Relaxed structures from a DFT study of Si on Ga's site at the coherent twin boundary on (111) in GaSb (F-43m)

They can include metastable forms and reference structures, such as a clean host or a free molecule. Learned potentials proposed many of the starting structures, and made any amorphous part.

A guest at one site (Ga119Sb120Si, charge +1), relaxed in r2SCAN:
240
Lattice="13.009 -7.5107 0 0 15.0215 0 0 0 35.4334" pbc="T T T"
Sb 6.51 -3.759 2.636
Sb 4.346 -0.006 2.627
Sb 8.678 -0.003 2.636
Sb 2.168 3.767 2.626
Sb 10.835 3.752 2.636
Sb -0.001 7.517 2.636
Sb 4.337 7.517 2.636
Sb 8.667 7.508 2.637
Sb 12.999 7.505 2.627
Sb 10.849 -3.76 2.654
Sb 6.496 3.75 2.654
Sb 2.168 11.276 2.654
Ga 6.515 -1.257 3.514
Ga 10.848 -1.251 3.524
Ga 2.169 -1.226 3.504
Ga 0.023 2.491 3.504
Ga 4.315 2.491 3.504
Ga 8.67 2.498 3.524
Ga 13.006 2.51 3.524
Ga 2.169 6.27 3.514
Ga 6.498 6.259 3.524
Ga 10.832 6.254 3.515
Ga 4.34 10.02 3.524
Ga 8.676 10.01 3.524
Sb 8.688 -5.012 6.178
Sb 6.52 -1.261 6.168
Sb 10.853 -1.262 6.178
Sb 2.168 -1.223 6.188
Sb 0.025 2.489 6.188
Sb 4.311 2.489 6.187
Sb 8.657 2.498 6.178
Sb 6.492 6.248 6.178
Sb 10.825 6.25 6.169
Sb 2.168 6.277 6.168
Sb 0.003 10.03 6.178
Sb 4.333 10.03 6.178
Ga 4.362 -2.489 7.09
Ga 8.685 -2.51 7.078
Ga 6.505 1.223 7.09
Si 2.169 1.252 7.065
Ga 10.841 1.252 7.075
Ga 0.025 5.023 7.09
Ga 4.312 5.023 7.09
Ga 8.661 5.001 7.078
Ga 12.984 5.022 7.09
Ga 10.841 8.734 7.09
Ga 2.169 8.777 7.078
Ga 6.505 8.763 7.075
Sb 8.674 -2.505 9.746
Sb 2.168 1.252 9.706
Sb 10.84 1.251 9.743
Sb 8.671 5.006 9.746
Sb 2.168 8.764 9.746
Sb 6.504 8.762 9.743
Sb 4.348 -2.51 9.751
Sb 6.515 1.244 9.751
Sb 0 5.02 9.751
Sb 4.335 5.021 9.751
Sb 12.996 5.001 9.752
Sb 10.829 8.755 9.751
Ga 12.987 -4.996 10.613
Ga 6.51 -1.256 10.648
Ga 10.833 -1.247 10.64
Ga 4.356 2.515 10.613
Ga 8.68 2.506 10.64
Ga 13.006 2.494 10.64
Ga 2.167 6.266 10.648
Ga 6.51 6.264 10.641
Ga 10.833 6.255 10.648
Ga 4.336 10.005 10.64
Ga 8.663 10.017 10.641
Ga 2.167 13.745 10.613
Sb 6.508 -1.254 13.292
Sb 10.843 -1.251 13.287
Sb 2.169 -1.24 13.267
Sb 0.011 2.498 13.267
Sb 4.326 2.498 13.267
Sb 8.673 2.502 13.287
Sb 13.008 2.505 13.287
Sb 2.168 6.263 13.292
Sb 6.503 6.26 13.287
Sb 10.838 6.257 13.292
Sb 4.338 10.016 13.286
Sb 8.673 10.012 13.287
Ga 6.506 -3.757 14.174
Ga 10.846 -3.759 14.158
Ga 4.338 -0.001 14.166
Ga 8.675 -0.001 14.174
Ga 2.168 3.757 14.166
Ga 6.499 3.752 14.158
Ga 10.839 3.753 14.175
Ga -0.001 7.513 14.175
Ga 4.337 7.513 14.175
Ga 8.67 7.51 14.175
Ga 13.007 7.51 14.166
Ga 2.168 11.272 14.158
Sb 6.506 -3.756 16.824
Sb 10.846 -3.758 16.813
Sb 0.002 0.001 16.818
Sb 4.335 0.001 16.818
Sb 8.674 0 16.824
Sb 2.169 3.754 16.818
Sb 6.5 3.753 16.812
Sb 10.84 3.755 16.824
Sb 0 7.512 16.824
Sb 4.337 7.512 16.824
Sb 8.672 7.51 16.825
Sb 2.169 11.272 16.812
Ga 10.842 -6.26 17.704
Ga 4.336 -2.503 17.704
Ga 8.677 -2.506 17.702
Ga 2.168 1.252 17.705
Ga 6.503 1.251 17.704
Ga 10.841 1.251 17.709
Ga 0.001 5.006 17.704
Ga 4.336 5.006 17.704
Ga 8.668 5.004 17.702
Ga 2.168 8.767 17.702
Ga 6.504 8.762 17.709
Ga 0 12.519 17.704
Sb 10.842 -6.259 20.357
Sb 4.336 -2.503 20.357
Sb 8.676 -2.505 20.356
Sb 2.169 1.252 20.358
Sb 6.504 1.252 20.357
Sb 10.841 1.252 20.361
Sb 0.001 5.006 20.357
Sb 4.336 5.006 20.357
Sb 8.67 5.006 20.356
Sb 2.169 8.765 20.356
Sb 6.505 8.762 20.361
Sb 0.001 12.519 20.357
Ga 8.674 -5.008 21.242
Ga 2.168 -1.252 21.242
Ga 6.506 -1.253 21.238
Ga 10.842 -1.253 21.241
Ga 0 2.503 21.242
Ga 4.336 2.503 21.242
Ga 8.672 2.503 21.242
Ga 2.168 6.26 21.238
Ga 6.503 6.258 21.242
Ga 10.839 6.258 21.238
Ga 0 10.015 21.241
Ga 4.336 10.015 21.241
Sb 8.674 -5.007 23.894
Sb 2.169 -1.251 23.894
Sb 6.505 -1.252 23.891
Sb 10.842 -1.252 23.894
Sb 0.001 2.503 23.894
Sb 4.336 2.503 23.894
Sb 8.673 2.503 23.894
Sb 2.169 6.259 23.891
Sb 6.505 6.259 23.894
Sb 10.841 6.259 23.892
Sb 0.001 10.015 23.894
Sb 4.337 10.015 23.894
Ga 6.505 -3.756 24.78
Ga 10.841 -3.756 24.781
Ga 4.337 -0.001 24.781
Ga 8.672 -0.001 24.78
Ga 2.168 3.756 24.781
Ga 6.504 3.755 24.78
Ga 10.84 3.755 24.78
Ga 0 7.51 24.78
Ga 4.336 7.51 24.78
Ga 8.673 7.51 24.78
Ga 2.168 11.266 24.78
Ga -0.001 15.021 24.781
Sb 6.506 -3.755 27.453
Sb 10.842 -3.755 27.453
Sb 0 0 27.454
Sb 4.338 0 27.454
Sb 8.673 0 27.453
Sb 2.169 3.757 27.454
Sb 6.505 3.756 27.453
Sb 10.842 3.756 27.453
Sb 0.001 7.511 27.453
Sb 4.337 7.511 27.453
Sb 8.674 7.511 27.453
Sb 2.169 11.266 27.453
Ga 8.674 -5.006 28.338
Ga 2.17 -1.251 28.338
Ga 6.507 -1.252 28.341
Ga 10.842 -1.251 28.338
Ga 0.001 2.504 28.338
Ga 4.338 2.504 28.338
Ga 8.674 2.504 28.338
Ga 2.17 6.261 28.341
Ga 6.506 6.259 28.338
Ga 10.841 6.259 28.341
Ga 0.002 10.015 28.338
Ga 4.338 10.015 28.338
Sb 8.673 -5.008 30.992
Sb 2.168 -1.253 30.992
Sb 6.507 -1.253 30.996
Sb 10.841 -1.252 30.991
Sb -0.001 2.504 30.992
Sb 4.337 2.504 30.992
Sb 8.673 2.503 30.991
Sb 2.168 6.261 30.996
Sb 6.505 6.259 30.992
Sb 10.839 6.257 30.996
Sb 0 10.014 30.991
Sb 4.337 10.014 30.991
Ga 10.841 -6.259 31.872
Ga 4.337 -2.504 31.872
Ga 8.677 -2.506 31.877
Ga 2.169 1.252 31.868
Ga 6.506 1.252 31.872
Ga 10.842 1.252 31.871
Ga 0 5.008 31.872
Ga 4.338 5.008 31.872
Ga 8.67 5.005 31.877
Ga 2.169 8.767 31.877
Ga 6.505 8.763 31.871
Ga 0.001 12.517 31.872
Sb 4.339 -2.506 34.53
Sb 8.68 -2.508 34.537
Sb 2.168 1.252 34.526
Sb 6.507 1.251 34.53
Sb 10.841 1.252 34.529
Sb -0.001 5.01 34.53
Sb 4.337 5.01 34.531
Sb 8.666 5.003 34.537
Sb 13.007 5.005 34.531
Sb 2.168 8.771 34.537
Sb 6.505 8.762 34.529
Sb 10.838 8.762 34.531
Ga 6.509 -3.757 35.411
Ga 10.85 -3.76 35.422
Ga -0.001 0 35.4
Ga 4.338 -0.001 35.4
Ga 8.676 -0.002 35.411
Ga 2.169 3.757 35.399
Ga 6.496 3.751 35.422
Ga 10.838 3.754 35.412
Ga 0.001 7.515 35.412
Ga 4.336 7.515 35.411
Ga 8.67 7.509 35.412
Ga 2.169 11.276 35.422

A guest at one site (Ga119Sb120Si, charge +1), relaxed in r2SCAN:
240
Lattice="13.009 -7.5107 0 0 15.0215 0 0 0 35.4334" pbc="T T T"
Sb 13.008 -7.511 2.637
Sb 6.505 -3.753 2.641
Sb 10.842 -3.757 2.641
Sb 4.336 -0.005 2.631
Sb 8.673 -0.001 2.637
Sb 2.164 3.758 2.631
Sb 6.508 3.758 2.631
Sb 10.839 3.753 2.641
Sb 0.002 7.51 2.641
Sb 4.336 7.512 2.636
Sb 8.67 7.51 2.641
Sb 2.167 11.268 2.641
Ga 8.673 -5.007 3.521
Ga 10.842 -1.252 3.517
Ga 2.167 -1.247 3.521
Ga 6.505 -1.247 3.52
Ga 0.003 2.501 3.52
Ga 4.336 2.504 3.485
Ga 8.669 2.501 3.52
Ga 2.173 6.258 3.52
Ga 6.5 6.258 3.521
Ga 10.84 6.259 3.517
Ga 0 10.014 3.521
Ga 4.336 10.016 3.517
Sb 4.335 2.503 6.144
Sb 8.672 -5.007 6.179
Sb 2.168 -1.251 6.182
Sb 6.503 -1.251 6.182
Sb 10.838 -1.251 6.173
Sb 0 2.503 6.182
Sb 8.67 2.503 6.182
Sb 2.168 6.257 6.182
Sb 6.503 6.257 6.182
Sb 10.842 6.26 6.173
Sb -0.001 10.014 6.179
Sb 4.335 10.011 6.173
Ga 2.184 1.261 7.047
Ga 6.488 1.261 7.047
Ga 4.336 4.988 7.047
Ga 10.841 -6.26 7.064
Ga 8.673 -2.502 7.064
Ga 13.006 -2.502 7.059
Ga 10.84 1.251 7.064
Ga 8.676 5.009 7.059
Ga 13.008 5.008 7.064
Ga 2.169 8.763 7.064
Ga 6.503 8.763 7.064
Ga 4.336 12.514 7.059
Sb 10.856 -6.255 9.737
Sb 8.66 -2.493 9.737
Sb 12.992 -2.495 9.733
Sb 10.823 1.255 9.737
Sb 8.687 5.016 9.733
Sb 2.171 8.746 9.737
Sb 6.499 8.746 9.737
Sb 0.011 12.529 9.737
Sb 4.335 12.499 9.733
Sb 2.194 1.267 9.751
Sb 6.476 1.267 9.751
Sb 4.335 4.974 9.75
Ga 13.006 -4.979 10.65
Ga 6.479 -1.268 10.65
Ga 10.826 -1.246 10.64
Si 4.334 2.502 10.631
Ga 8.672 2.531 10.65
Ga 13.007 2.502 10.632
Ga 2.142 6.244 10.65
Ga 6.528 6.244 10.65
Ga 10.852 6.265 10.64
Ga 4.334 9.998 10.64
Ga 8.671 10.013 10.632
Ga 2.191 13.753 10.65
Sb 8.673 -5.007 13.281
Sb 12.998 -5.011 13.291
Sb 6.513 -1.26 13.291
Sb 10.84 -1.252 13.286
Sb 4.336 2.503 13.251
Sb 8.684 2.5 13.291
Sb 2.166 6.27 13.291
Sb 6.507 6.27 13.291
Sb 10.841 6.259 13.286
Sb 0 10.014 13.281
Sb 4.336 10.014 13.287
Sb 2.159 13.762 13.292
Ga 10.831 -3.752 14.177
Ga 4.336 -0.026 14.153
Ga 8.677 -0.003 14.179
Ga 13 0.005 14.177
Ga 2.146 3.767 14.153
Ga 6.526 3.767 14.153
Ga 10.849 3.759 14.177
Ga 4.336 7.515 14.179
Ga 8.68 7.516 14.177
Ga 13.004 7.508 14.18
Ga 2.167 11.256 14.177
Ga 6.505 11.256 14.177
Sb 6.506 -3.755 16.825
Sb 10.841 -3.757 16.825
Sb 4.337 0.012 16.809
Sb 8.675 -0.001 16.828
Sb 2.179 3.749 16.809
Sb 6.494 3.749 16.809
Sb 10.842 3.754 16.825
Sb 0.001 7.512 16.825
Sb 4.337 7.512 16.828
Sb 8.672 7.512 16.825
Sb 13.008 7.51 16.828
Sb 2.167 11.266 16.825
Ga 4.336 -2.498 17.698
Ga 8.673 -2.505 17.713
Ga 2.166 1.25 17.708
Ga 6.506 1.25 17.708
Ga 10.842 1.251 17.713
Ga 0.005 5.004 17.698
Ga 4.336 5.009 17.708
Ga 8.667 5.004 17.698
Ga 2.168 8.763 17.713
Ga 6.504 8.763 17.713
Ga 10.839 8.762 17.713
Ga -0.001 12.517 17.713
Sb 10.841 -6.259 20.363
Sb 4.337 -2.498 20.352
Sb 8.674 -2.504 20.363
Sb 2.17 1.252 20.359
Sb 6.504 1.252 20.359
Sb 10.842 1.251 20.363
Sb 0.005 5.004 20.352
Sb 4.337 5.006 20.359
Sb 8.669 5.004 20.352
Sb 2.169 8.763 20.363
Sb 6.505 8.763 20.363
Sb 0 12.518 20.363
Ga 8.673 -5.007 21.247
Ga 2.169 -1.252 21.243
Ga 6.504 -1.251 21.244
Ga 10.845 -1.254 21.241
Ga 0.001 2.503 21.243
Ga 4.336 2.503 21.245
Ga 8.672 2.503 21.243
Ga 2.169 6.258 21.243
Ga 6.504 6.258 21.243
Ga 10.837 6.256 21.241
Ga 0 10.014 21.247
Ga 4.336 10.018 21.241
Sb 8.673 -5.007 23.897
Sb 2.169 -1.251 23.895
Sb 6.505 -1.251 23.895
Sb 10.844 -1.253 23.893
Sb 0.001 2.504 23.894
Sb 4.337 2.504 23.896
Sb 8.673 2.504 23.895
Sb 2.169 6.258 23.895
Sb 6.505 6.258 23.895
Sb 10.839 6.258 23.893
Sb 0.001 10.014 23.897
Sb 4.337 10.017 23.893
Ga 6.504 -3.755 24.783
Ga 10.841 -3.756 24.783
Ga 4.336 0 24.784
Ga 8.674 -0.001 24.78
Ga 2.168 3.755 24.784
Ga 6.504 3.755 24.784
Ga 10.84 3.755 24.783
Ga 0.001 7.51 24.783
Ga 4.336 7.512 24.78
Ga 8.672 7.51 24.783
Ga 2.168 11.266 24.783
Ga -0.001 15.021 24.78
Sb 6.506 -3.755 27.455
Sb 10.842 -3.755 27.455
Sb 0.001 0 27.452
Sb 4.338 0 27.455
Sb 8.674 0 27.452
Sb 2.169 3.756 27.455
Sb 6.506 3.756 27.455
Sb 10.842 3.756 27.455
Sb 0.001 7.511 27.455
Sb 4.338 7.512 27.452
Sb 8.674 7.511 27.455
Sb 2.17 11.267 27.455
Ga 8.675 -5.006 28.341
Ga 2.169 -1.251 28.341
Ga 6.507 -1.251 28.341
Ga 10.842 -1.251 28.34
Ga 0.002 2.504 28.34
Ga 4.338 2.505 28.34
Ga 8.675 2.504 28.341
Ga 2.17 6.26 28.34
Ga 6.506 6.26 28.341
Ga 10.843 6.26 28.34
Ga 0.002 10.015 28.341
Ga 4.338 10.015 28.34
Sb 8.673 -5.007 30.994
Sb 2.168 -1.252 30.993
Sb 6.505 -1.252 30.993
Sb 10.84 -1.251 30.993
Sb 0 2.503 30.993
Sb 4.337 2.504 30.993
Sb 8.674 2.504 30.993
Sb 2.168 6.26 30.993
Sb 6.505 6.26 30.993
Sb 10.842 6.26 30.993
Sb 0 10.014 30.994
Sb 4.337 10.014 30.993
Ga 10.841 -6.259 31.876
Ga 4.337 -2.504 31.873
Ga 8.674 -2.504 31.876
Ga 2.169 1.252 31.873
Ga 6.506 1.252 31.873
Ga 10.842 1.252 31.876
Ga 0 5.008 31.873
Ga 4.337 5.008 31.873
Ga 8.674 5.008 31.873
Ga 2.169 8.764 31.876
Ga 6.506 8.764 31.876
Ga 0 12.518 31.876
Sb 10.84 -6.259 34.533
Sb 8.674 -2.504 34.533
Sb 13.007 -2.503 34.529
Sb 2.168 1.252 34.529
Sb 6.505 1.252 34.529
Sb 10.842 1.251 34.533
Sb 4.336 5.008 34.529
Sb 8.674 5.008 34.53
Sb 2.168 8.764 34.533
Sb 6.505 8.764 34.533
Sb -0.001 12.517 34.533
Sb 4.336 12.516 34.53
Ga 6.505 -3.753 35.415
Ga 10.843 -3.756 35.415
Ga 0 0 35.412
Ga 4.337 -0.001 35.406
Ga 8.673 0 35.411
Ga 2.167 3.757 35.406
Ga 6.506 3.757 35.406
Ga 10.84 3.755 35.415
Ga 0.002 7.511 35.415
Ga 4.337 7.511 35.411
Ga 8.671 7.511 35.415
Ga 2.168 11.268 35.415

A guest at one site (Ga119Sb120Si, charge +1), relaxed in r2SCAN:
240
Lattice="13.009 -7.5107 0 0 15.0215 0 0 0 35.4334" pbc="T T T"
Sb 10.855 -3.761 2.638
Sb 6.502 -3.741 2.638
Sb 8.688 -0.009 2.632
Sb 10.827 3.75 2.638
Sb 0.012 7.501 2.638
Sb 4.337 7.528 2.632
Sb 8.661 7.501 2.638
Sb 12.994 7.502 2.632
Sb 2.171 11.28 2.638
Sb 4.336 0.029 2.653
Sb 2.194 3.741 2.652
Sb 6.48 3.741 2.652
Ga 8.674 -5.007 3.533
Ga 10.854 -1.259 3.533
Ga 6.53 -1.239 3.546
Ga -0.001 2.476 3.546
Si 4.338 2.504 3.532
Ga 8.675 2.476 3.547
Ga 2.192 6.275 3.546
Ga 6.482 6.275 3.547
Ga 10.829 6.252 3.533
Ga 0.001 10.014 3.533
Ga 4.337 10.029 3.534
Ga 2.144 13.782 3.547
Sb 8.672 -5.007 6.183
Sb 12.997 -5.004 6.189
Sb 6.507 -1.264 6.189
Sb 10.841 -1.252 6.181
Sb 4.336 2.503 6.153
Sb 8.684 2.507 6.189
Sb 2.159 6.267 6.189
Sb 6.513 6.267 6.189
Sb 10.84 6.259 6.182
Sb 0 10.014 6.183
Sb 4.336 10.014 6.182
Sb 2.165 13.758 6.189
Ga 8.682 -2.508 7.081
Ga 13.004 -2.5 7.081
Ga 2.145 1.239 7.056
Ga 6.528 1.239 7.056
Ga 10.85 1.246 7.081
Ga 4.336 5.034 7.056
Ga 8.678 5.011 7.082
Ga 13 5.002 7.081
Ga 2.169 8.773 7.081
Ga 6.504 8.773 7.08
Ga 10.832 8.757 7.081
Ga 4.337 12.512 7.082
Sb 10.839 -6.259 9.746
Sb 8.672 -2.504 9.746
Sb 13.006 -2.503 9.746
Sb 2.176 1.256 9.729
Sb 6.495 1.256 9.729
Sb 10.84 1.251 9.746
Sb 4.335 4.997 9.729
Sb 8.674 5.008 9.747
Sb 13.008 5.007 9.747
Sb 2.167 8.762 9.746
Sb 6.503 8.762 9.746
Sb 4.335 12.515 9.747
Ga 10.838 -1.252 10.636
Ga 2.167 -1.25 10.627
Ga 6.502 -1.25 10.627
Ga 0.001 2.502 10.626
Ga 4.335 2.503 10.637
Ga 8.668 2.502 10.627
Ga 13.007 2.503 10.637
Ga 2.169 6.256 10.626
Ga 6.501 6.256 10.627
Ga 10.841 6.259 10.637
Ga 4.335 10.012 10.637
Ga 8.671 10.013 10.637
Sb 8.672 -5.007 13.284
Sb 10.841 -1.252 13.284
Sb 2.168 -1.248 13.277
Sb 6.505 -1.248 13.277
Sb 0.003 2.502 13.277
Sb 4.336 2.504 13.284
Sb 8.67 2.502 13.277
Sb 2.171 6.258 13.277
Sb 6.501 6.258 13.277
Sb 10.84 6.259 13.284
Sb 0 10.015 13.284
Sb 4.336 10.015 13.284
Ga 6.504 -3.753 14.164
Ga 10.842 -3.757 14.164
Ga 0 0 14.166
Ga 4.336 -0.001 14.165
Ga 8.672 0 14.166
Ga 2.167 3.756 14.165
Ga 6.505 3.756 14.165
Ga 10.838 3.754 14.164
Ga 0.002 7.509 14.164
Ga 4.335 7.51 14.166
Ga 8.67 7.509 14.164
Ga 2.168 11.269 14.164
Sb 6.504 -3.754 16.817
Sb 10.842 -3.756 16.817
Sb 0 0 16.819
Sb 4.336 0 16.818
Sb 8.673 0 16.819
Sb 2.168 3.756 16.818
Sb 6.504 3.756 16.818
Sb 10.839 3.755 16.817
Sb 0.001 7.51 16.817
Sb 4.336 7.511 16.818
Sb 8.671 7.51 16.817
Sb 2.168 11.268 16.817
Ga 10.839 -6.26 17.7
Ga 4.336 -2.503 17.703
Ga 8.673 -2.504 17.7
Ga 2.168 1.252 17.702
Ga 6.504 1.252 17.702
Ga 10.841 1.251 17.7
Ga 0 5.007 17.703
Ga 4.336 5.007 17.702
Ga 8.672 5.007 17.703
Ga 2.168 8.763 17.7
Ga 6.504 8.763 17.7
Ga -0.001 12.517 17.701
Sb 10.841 -6.259 20.355
Sb 4.337 -2.503 20.357
Sb 8.673 -2.504 20.355
Sb 2.169 1.252 20.356
Sb 6.504 1.252 20.356
Sb 10.841 1.252 20.355
Sb 0 5.007 20.357
Sb 4.336 5.007 20.356
Sb 8.673 5.007 20.357
Sb 2.168 8.763 20.355
Sb 6.505 8.763 20.355
Sb 0 12.518 20.355
Ga 8.672 -5.007 21.238
Ga 2.167 -1.252 21.238
Ga 6.505 -1.252 21.238
Ga 10.84 -1.252 21.237
Ga -0.001 2.503 21.238
Ga 4.336 2.503 21.239
Ga 8.673 2.503 21.238
Ga 2.168 6.259 21.238
Ga 6.504 6.259 21.238
Ga 10.841 6.259 21.238
Ga 0 10.014 21.238
Ga 4.336 10.014 21.237
Sb 8.673 -5.007 23.892
Sb 2.168 -1.251 23.893
Sb 6.506 -1.251 23.893
Sb 10.841 -1.252 23.891
Sb 0 2.503 23.893
Sb 4.337 2.504 23.893
Sb 8.673 2.503 23.893
Sb 2.169 6.26 23.893
Sb 6.504 6.26 23.893
Sb 10.841 6.259 23.891
Sb 0 10.014 23.892
Sb 4.337 10.014 23.891
Ga 6.504 -3.756 24.777
Ga 10.841 -3.756 24.777
Ga 4.336 -0.001 24.778
Ga 8.673 -0.001 24.781
Ga 2.167 3.755 24.778
Ga 6.505 3.755 24.778
Ga 10.84 3.755 24.777
Ga 0 7.51 24.777
Ga 4.336 7.512 24.781
Ga 8.672 7.51 24.777
Ga 13.008 7.51 24.781
Ga 2.168 11.266 24.777
Sb 6.506 -3.755 27.451
Sb 10.842 -3.755 27.451
Sb 4.338 0 27.452
Sb 8.677 -0.001 27.456
Sb 2.169 3.756 27.452
Sb 6.506 3.756 27.452
Sb 10.842 3.755 27.451
Sb 0.002 7.511 27.451
Sb 4.338 7.514 27.457
Sb 8.674 7.511 27.451
Sb 13.008 7.51 27.457
Sb 2.169 11.267 27.452
Ga 8.675 -5.006 28.335
Ga 2.17 -1.252 28.337
Ga 6.507 -1.252 28.337
Ga 10.847 -1.253 28.341
Ga 0.002 2.504 28.336
Ga 4.338 2.504 28.334
Ga 8.675 2.504 28.336
Ga 2.17 6.26 28.336
Ga 6.507 6.26 28.336
Ga 10.839 6.257 28.341
Ga 0.002 10.015 28.335
Ga 4.338 10.02 28.341
Sb 8.673 -5.007 30.989
Sb 13.007 -5.008 30.992
Sb 6.507 -1.254 30.992
Sb 10.849 -1.256 30.998
Sb 4.337 2.504 30.989
Sb 8.676 2.503 30.992
Sb 2.168 6.262 30.992
Sb 6.506 6.262 30.992
Sb 10.834 6.254 30.998
Sb 0.001 10.014 30.99
Sb 4.337 10.023 30.998
Sb 2.167 13.768 30.992
Ga 4.338 -2.493 31.884
Ga 8.678 -2.505 31.871
Ga 10.845 1.249 31.871
Ga 2.168 1.251 31.861
Ga 6.507 1.251 31.861
Ga 0.011 5.002 31.883
Ga 4.338 5.009 31.861
Ga 8.665 5.002 31.884
Ga 13.006 5.006 31.872
Ga 2.17 8.767 31.871
Ga 6.505 8.767 31.871
Ga 10.839 8.76 31.871
Sb 4.337 -2.493 34.549
Sb 8.678 -2.507 34.529
Sb 2.159 1.246 34.521
Sb 6.515 1.246 34.521
Sb 10.847 1.248 34.529
Sb 0.01 5.002 34.549
Sb 4.337 5.019 34.521
Sb 8.664 5.002 34.549
Sb 13.004 5.003 34.53
Sb 2.168 8.769 34.529
Sb 6.505 8.769 34.529
Sb 10.836 8.759 34.529
Ga 10.845 -3.761 35.416
Ga 6.509 -3.75 35.417
Ga 4.337 0.027 35.401
Ga 8.683 -0.005 35.409
Ga 2.192 3.742 35.4
Ga 6.482 3.742 35.4
Ga 10.839 3.749 35.417
Ga 0.008 7.511 35.416
Ga 4.338 7.522 35.409
Ga 8.667 7.511 35.416
Ga 13 7.505 35.409
Ga 2.166 11.272 35.417
